Relaxed structures from a DFT study of the Mo adatom on Mo/Si-terminated A15 Mo3Si(100)

They can include metastable forms and reference structures, such as a clean host or a free molecule. Learned potentials proposed many of the starting structures, and made any amorphous part.

The clean face (12 Mo and 4 Si atoms), relaxed in r2SCAN with the first 5 atoms held:
16
Lattice="4.8839 0 0 0 4.8839 0 0 0 24" pbc="T T F"
Mo 0 2.442 6.5
Mo 1.221 0 7.721
Mo 3.663 0 7.721
Si 2.442 2.442 7.721
Mo 0 2.442 8.942
Si 0 0 10.113
Mo 2.442 1.223 10.107
Mo 2.442 3.661 10.107
Mo 0 2.442 11.456
Mo 1.213 0 12.522
Mo 3.67 0 12.522
Si 2.442 2.442 12.524
Mo 0 2.442 13.976
Mo 2.442 1.204 14.804
Mo 2.442 3.68 14.804
Si 0 0 14.944

A slab (96 Mo and 32 Si atoms), relaxed in r2SCAN with the first 40 atoms held:
128
Lattice="9.7678 -9.7678 0 9.7678 9.7678 0 0 0 24" pbc="T T F"
Mo 9.768 -7.326 6.5
Mo 4.884 -2.442 6.5
Mo 9.768 -2.442 6.5
Mo 14.652 -2.442 6.5
Mo 4.884 2.442 6.5
Mo 9.768 2.442 6.5
Mo 14.652 2.442 6.5
Mo 9.768 7.326 6.5
Si 7.326 -7.326 7.721
Mo 6.105 -4.884 7.721
Mo 8.547 -4.884 7.721
Mo 10.989 -4.884 7.721
Mo 13.431 -4.884 7.721
Si 2.442 -2.442 7.721
Si 7.326 -2.442 7.721
Si 12.21 -2.442 7.721
Mo 1.221 0 7.721
Mo 3.663 0 7.721
Mo 6.105 0 7.721
Mo 8.547 0 7.721
Mo 10.989 0 7.721
Mo 13.431 0 7.721
Mo 15.873 0 7.721
Mo 18.315 0 7.721
Si 2.442 2.442 7.721
Si 7.326 2.442 7.721
Si 12.21 2.442 7.721
Mo 6.105 4.884 7.721
Mo 8.547 4.884 7.721
Mo 10.989 4.884 7.721
Mo 13.431 4.884 7.721
Si 7.326 7.326 7.721
Mo 9.768 -7.326 8.942
Mo 4.884 -2.442 8.942
Mo 9.768 -2.442 8.942
Mo 14.652 -2.442 8.942
Mo 4.884 2.442 8.942
Mo 9.768 2.442 8.942
Mo 14.652 2.442 8.942
Mo 9.768 7.326 8.942
Mo 7.326 -6.109 10.106
Mo 12.21 -6.109 10.106
Si 4.884 -4.884 10.112
Si 9.768 -4.884 10.112
Mo 7.326 -3.659 10.106
Mo 12.21 -3.659 10.106
Mo 2.442 -1.225 10.106
Mo 7.326 -1.225 10.106
Mo 12.21 -1.225 10.106
Mo 17.094 -1.225 10.106
Si 0 0 10.112
Si 4.884 0 10.112
Si 9.768 0 10.112
Si 14.652 0 10.112
Mo 2.442 1.225 10.106
Mo 7.326 1.225 10.106
Mo 12.21 1.225 10.106
Mo 17.094 1.225 10.106
Mo 7.326 3.659 10.106
Mo 12.21 3.659 10.106
Si 4.884 4.884 10.112
Si 9.768 4.884 10.112
Mo 7.326 6.109 10.106
Mo 12.21 6.109 10.106
Mo 9.768 -7.326 11.456
Mo 4.884 -2.442 11.456
Mo 9.768 -2.442 11.456
Mo 14.652 -2.442 11.456
Mo 4.884 2.442 11.456
Mo 9.768 2.442 11.456
Mo 14.652 2.442 11.456
Mo 9.768 7.326 11.456
Si 7.326 -7.326 12.527
Mo 6.096 -4.884 12.521
Mo 8.556 -4.884 12.521
Mo 10.98 -4.884 12.521
Mo 13.44 -4.884 12.521
Si 2.442 -2.442 12.527
Si 7.326 -2.442 12.527
Si 12.21 -2.442 12.527
Mo 1.212 0 12.521
Mo 3.672 0 12.521
Mo 6.096 0 12.521
Mo 8.556 0 12.521
Mo 10.98 0 12.521
Mo 13.44 0 12.521
Mo 15.864 0 12.521
Mo 18.324 0 12.521
Si 2.442 2.442 12.527
Si 7.326 2.442 12.527
Si 12.21 2.442 12.527
Mo 6.096 4.884 12.521
Mo 8.556 4.884 12.521
Mo 10.98 4.884 12.521
Mo 13.44 4.884 12.521
Si 7.326 7.326 12.527
Mo 9.768 -7.326 13.981
Mo 4.884 -2.442 13.981
Mo 9.768 -2.442 13.981
Mo 14.652 -2.442 13.981
Mo 4.884 2.442 13.981
Mo 9.768 2.442 13.981
Mo 14.652 2.442 13.981
Mo 9.768 7.326 13.981
Mo 7.326 -6.086 14.802
Mo 12.21 -6.086 14.802
Mo 7.326 -3.682 14.802
Mo 12.21 -3.682 14.802
Mo 2.442 -1.202 14.802
Mo 7.326 -1.202 14.802
Mo 12.21 -1.202 14.802
Mo 17.094 -1.202 14.802
Mo 2.442 1.202 14.802
Mo 7.326 1.202 14.802
Mo 12.21 1.202 14.802
Mo 17.094 1.202 14.802
Mo 7.326 3.682 14.802
Mo 12.21 3.682 14.802
Mo 7.326 6.086 14.802
Mo 12.21 6.086 14.802
Si 4.884 -4.884 14.944
Si 9.768 -4.884 14.944
Si 0 0 14.944
Si 4.884 0 14.944
Si 9.768 0 14.944
Si 14.652 0 14.944
Si 4.884 4.884 14.944
Si 9.768 4.884 14.944

A slab (97 Mo and 32 Si atoms), relaxed in r2SCAN with the first 40 atoms held:
129
Lattice="9.7678 -9.7678 0 9.7678 9.7678 0 0 0 24" pbc="T T F"
Mo 9.768 -7.326 6.5
Mo 4.884 -2.442 6.5
Mo 9.768 -2.442 6.5
Mo 14.652 -2.442 6.5
Mo 4.884 2.442 6.5
Mo 9.768 2.442 6.5
Mo 14.652 2.442 6.5
Mo 9.768 7.326 6.5
Si 7.326 -7.326 7.721
Mo 6.105 -4.884 7.721
Mo 8.547 -4.884 7.721
Mo 10.989 -4.884 7.721
Mo 13.431 -4.884 7.721
Si 2.442 -2.442 7.721
Si 7.326 -2.442 7.721
Si 12.21 -2.442 7.721
Mo 1.221 0 7.721
Mo 3.663 0 7.721
Mo 6.105 0 7.721
Mo 8.547 0 7.721
Mo 10.989 0 7.721
Mo 13.431 0 7.721
Mo 15.873 0 7.721
Mo 18.315 0 7.721
Si 2.442 2.442 7.721
Si 7.326 2.442 7.721
Si 12.21 2.442 7.721
Mo 6.105 4.884 7.721
Mo 8.547 4.884 7.721
Mo 10.989 4.884 7.721
Mo 13.431 4.884 7.721
Si 7.326 7.326 7.721
Mo 9.768 -7.326 8.942
Mo 4.884 -2.442 8.942
Mo 9.768 -2.442 8.942
Mo 14.652 -2.442 8.942
Mo 4.884 2.442 8.942
Mo 9.768 2.442 8.942
Mo 14.652 2.442 8.942
Mo 9.768 7.326 8.942
Mo 7.327 -6.109 10.111
Mo 12.209 -6.109 10.111
Si 9.768 -4.867 10.11
Mo 7.324 -3.659 10.113
Mo 12.211 -3.659 10.113
Mo 2.444 -1.224 10.113
Mo 7.326 -1.225 10.11
Mo 12.21 -1.225 10.11
Mo 17.092 -1.225 10.113
Si 4.885 0.001 10.118
Si 9.768 -0.002 10.115
Si 14.651 0.002 10.118
Mo 2.441 1.226 10.111
Mo 7.326 1.226 10.109
Mo 12.209 1.226 10.109
Mo 17.094 1.226 10.111
Mo 7.326 3.659 10.109
Mo 12.209 3.659 10.109
Si 4.884 4.883 10.119
Si 9.768 4.886 10.115
Si 14.651 4.883 10.119
Mo 7.326 6.109 10.11
Mo 12.21 6.109 10.11
Si 9.768 9.752 10.11
Mo 9.768 -7.326 11.35
Mo 4.884 -2.442 11.465
Mo 9.768 -2.446 11.46
Mo 14.651 -2.442 11.465
Mo 4.883 2.442 11.465
Mo 9.768 2.442 11.457
Mo 14.653 2.442 11.465
Mo 9.768 7.331 11.46
Mo 6.102 -4.88 12.534
Mo 8.56 -4.907 12.545
Mo 10.975 -4.907 12.545
Mo 13.433 -4.88 12.534
Si 7.332 -2.441 12.532
Si 12.204 -2.441 12.531
Mo 1.207 0.024 12.545
Mo 3.665 -0.004 12.534
Mo 6.093 0.002 12.531
Mo 8.555 0.003 12.523
Mo 10.98 0.003 12.523
Mo 13.442 0.002 12.531
Mo 15.87 -0.003 12.534
Mo 18.328 0.024 12.545
Si 2.469 2.442 12.547
Si 7.324 2.442 12.53
Si 12.212 2.442 12.53
Si 17.066 2.442 12.547
Mo 6.093 4.883 12.531
Mo 8.555 4.882 12.523
Mo 10.98 4.882 12.523
Mo 13.442 4.883 12.531
Si 7.332 7.325 12.531
Si 12.204 7.325 12.531
Mo 9.767 -7.326 13.782
Mo 4.884 -2.442 13.993
Mo 9.768 -2.442 13.992
Mo 14.652 -2.441 13.993
Mo 4.858 2.442 14
Mo 9.767 2.442 13.977
Mo 14.677 2.442 13.999
Mo 9.768 7.327 13.992
Mo 7.314 -3.667 14.822
Mo 12.221 -3.667 14.822
Mo 2.453 -1.215 14.822
Mo 7.325 -1.196 14.807
Mo 12.21 -1.196 14.807
Mo 17.082 -1.215 14.822
Mo 7.311 1.206 14.805
Mo 12.224 1.206 14.805
Mo 7.311 3.679 14.805
Mo 12.224 3.679 14.805
Mo 7.325 6.081 14.807
Mo 12.21 6.081 14.807
Mo 7.369 -6.083 14.856
Mo 12.166 -6.083 14.856
Si 9.768 0.006 14.943
Mo 2.398 1.2 14.856
Mo 17.137 1.2 14.856
Si 9.767 4.879 14.943
Si 4.905 -4.888 14.958
Si 9.767 -4.851 15.048
Si 14.63 -4.887 14.958
Si 4.862 0.005 14.958
Si 14.673 0.005 14.958
Si 9.768 9.736 15.048
Mo 9.766 -7.324 16.059

A slab (97 Mo and 32 Si atoms), relaxed in r2SCAN with the first 40 atoms held:
129
Lattice="9.7678 -9.7678 0 9.7678 9.7678 0 0 0 24" pbc="T T F"
Mo 9.768 -7.326 6.5
Mo 4.884 -2.442 6.5
Mo 9.768 -2.442 6.5
Mo 14.652 -2.442 6.5
Mo 4.884 2.442 6.5
Mo 9.768 2.442 6.5
Mo 14.652 2.442 6.5
Mo 9.768 7.326 6.5
Si 7.326 -7.326 7.721
Mo 6.105 -4.884 7.721
Mo 8.547 -4.884 7.721
Mo 10.989 -4.884 7.721
Mo 13.431 -4.884 7.721
Si 2.442 -2.442 7.721
Si 7.326 -2.442 7.721
Si 12.21 -2.442 7.721
Mo 1.221 0 7.721
Mo 3.663 0 7.721
Mo 6.105 0 7.721
Mo 8.547 0 7.721
Mo 10.989 0 7.721
Mo 13.431 0 7.721
Mo 15.873 0 7.721
Mo 18.315 0 7.721
Si 2.442 2.442 7.721
Si 7.326 2.442 7.721
Si 12.21 2.442 7.721
Mo 6.105 4.884 7.721
Mo 8.547 4.884 7.721
Mo 10.989 4.884 7.721
Mo 13.431 4.884 7.721
Si 7.326 7.326 7.721
Mo 9.768 -7.326 8.942
Mo 4.884 -2.442 8.942
Mo 9.768 -2.442 8.942
Mo 14.652 -2.442 8.942
Mo 4.884 2.442 8.942
Mo 9.768 2.442 8.942
Mo 14.652 2.442 8.942
Mo 9.768 7.326 8.942
Mo 7.328 -6.109 10.104
Mo 12.212 -6.106 10.108
Si 4.884 -4.886 10.112
Si 9.769 -4.883 10.112
Si 14.652 -4.882 10.112
Mo 7.324 -3.657 10.106
Mo 12.21 -3.657 10.102
Mo 2.443 -1.224 10.111
Mo 7.322 -1.224 10.11
Mo 12.21 -1.224 10.107
Mo 17.093 -1.226 10.106
Si 4.883 0 10.129
Si 9.768 0 10.112
Si 14.652 0 10.111
Si 19.531 0 10.102
Mo 2.443 1.224 10.111
Mo 7.322 1.224 10.111
Mo 12.21 1.224 10.107
Mo 17.093 1.226 10.106
Mo 7.324 3.658 10.106
Mo 12.21 3.657 10.102
Si 9.769 4.883 10.112
Mo 7.328 6.109 10.104
Mo 12.212 6.106 10.108
Mo 9.77 -7.324 11.456
Mo 4.882 -2.443 11.456
Mo 9.77 -2.438 11.456
Mo 14.653 -2.44 11.455
Mo 4.882 2.443 11.456
Mo 9.77 2.439 11.456
Mo 14.653 2.44 11.455
Mo 9.77 7.324 11.456
Si 7.327 -7.325 12.522
Si 12.206 -7.303 12.525
Mo 6.098 -4.889 12.517
Mo 8.556 -4.877 12.518
Mo 10.98 -4.878 12.522
Mo 13.438 -4.879 12.524
Si 7.328 -2.442 12.526
Si 12.212 -2.441 12.526
Mo 1.215 0 12.492
Mo 6.099 0 12.548
Mo 8.554 0 12.523
Mo 10.983 0 12.521
Mo 13.441 0 12.519
Mo 15.867 0 12.519
Mo 18.322 0.001 12.523
Si 7.328 2.442 12.526
Si 12.212 2.442 12.526
Mo 6.098 4.89 12.517
Mo 8.556 4.878 12.518
Mo 10.98 4.879 12.522
Mo 13.438 4.88 12.524
Si 7.327 7.326 12.522
Si 12.206 7.304 12.525
Mo 3.676 0 12.555
Mo 9.759 -7.311 13.982
Mo 4.889 -2.45 13.959
Mo 9.772 -2.437 13.98
Mo 14.658 -2.434 13.98
Mo 9.772 2.438 13.98
Mo 14.658 2.435 13.98
Mo 4.889 2.451 13.958
Mo 9.759 7.312 13.982
Mo 7.328 -6.088 14.802
Mo 12.216 -6.04 14.83
Mo 7.328 -3.682 14.798
Mo 12.212 -3.669 14.809
Mo 7.332 -1.2 14.807
Mo 12.217 -1.195 14.802
Mo 17.104 -1.205 14.802
Mo 7.332 1.2 14.806
Mo 12.217 1.196 14.802
Mo 17.104 1.206 14.802
Mo 7.328 3.683 14.798
Mo 12.211 3.67 14.81
Mo 12.217 6.041 14.829
Mo 7.328 6.089 14.802
Si 4.898 -4.892 14.938
Si 9.763 -4.869 14.942
Mo 2.426 -1.257 14.856
Si 0.006 0.001 14.925
Si 9.776 0.001 14.947
Si 14.663 0 14.945
Mo 2.428 1.258 14.856
Si 4.897 4.892 14.938
Si 9.763 4.87 14.942
Si 4.906 0.001 15.074
Mo 3.098 -0.002 16.761
